Relaxed crystal structures

MnRuO4 (P21/c), relaxed in r2SCAN+U:
{"group": "P2_1/c", "cell": {"a": 5.95, "b": 4.485, "c": 5.373, "beta": 123.64}, "sites": [["Mn", "2a", 0, 0, 0], ["Ru", "2b", 0.5, 0, 0], ["O", "4e", 0.1451, 0.2997, 0.3079], ["O", "4e", 0.658, 0.3105, 0.3005]]}

MnRuO4 (I41md), relaxed in HSE06:
{"group": "I4_1md", "cell": {"a": 6.299, "c": 5.915}, "sites": [["Mn", "4a", 0, 0, 0], ["Ru", "4a", 0, 0, 0.501], ["O", "8b", 0, 0.3031, 0.0105], ["O", "8b", 0, 0.3053, 0.4914]]}

Mn2O(AsO4) (C2/c), relaxed in r2SCAN+U:
{"group": "C2/c", "cell": {"a": 7.693, "b": 8.273, "c": 7.255, "beta": 123.36}, "sites": [["Mn", "4b", 0, 0.5, 0], ["Mn", "4c", 0.25, 0.25, 0], ["As", "4e", 0, 0.1306, 0.25], ["O", "4e", 0, 0.6607, 0.25], ["O", "8f", 0.0966, 0.2608, 0.147], ["O", "8f", 0.3049, 0.5123, 0.0624]]}

MnOsO4 (P21/c), relaxed in r2SCAN+U:
{"group": "P2_1/c", "cell": {"a": 6.245, "b": 4.534, "c": 5.495, "beta": 124.17}, "sites": [["Mn", "2a", 0, 0, 0], ["Os", "2b", 0.5, 0, 0], ["O", "4e", 0.1669, 0.311, 0.3061], ["O", "4e", 0.6391, 0.2768, 0.3117]]}

MnRuO4 (I41/a), relaxed in r2SCAN+U:
{"group": "I4_1/a", "origin": 2, "cell": {"a": 8.971, "c": 5.933}, "sites": [["Mn", "8c", 0, 0, 0], ["Ru", "8d", 0, 0, 0.5], ["O", "16f", 0.154, 0.1489, 0.0082], ["O", "16f", 0.1499, 0.155, 0.4914]]}

MnRuO4 (Cmmm), relaxed in r2SCAN+U:
{"group": "Cmmm", "cell": {"a": 6.431, "b": 6.332, "c": 2.958}, "sites": [["Mn", "2a", 0, 0, 0], ["Ru", "2c", 0.5, 0, 0.5], ["O", "4g", 0.2983, 0, 0], ["O", "4j", 0, 0.1929, 0.5]]}

MnRuO4 (P-421m), relaxed in r2SCAN+U:
{"group": "P-42_1m", "cell": {"a": 4.539, "c": 5.942}, "sites": [["Mn", "2c", 0, 0.5, 0.1239], ["Ru", "2c", 0, 0.5, 0.6309], ["O", "4e", 0.3074, 0.8074, 0.1203], ["O", "4e", 0.3042, 0.8042, 0.6269]]}
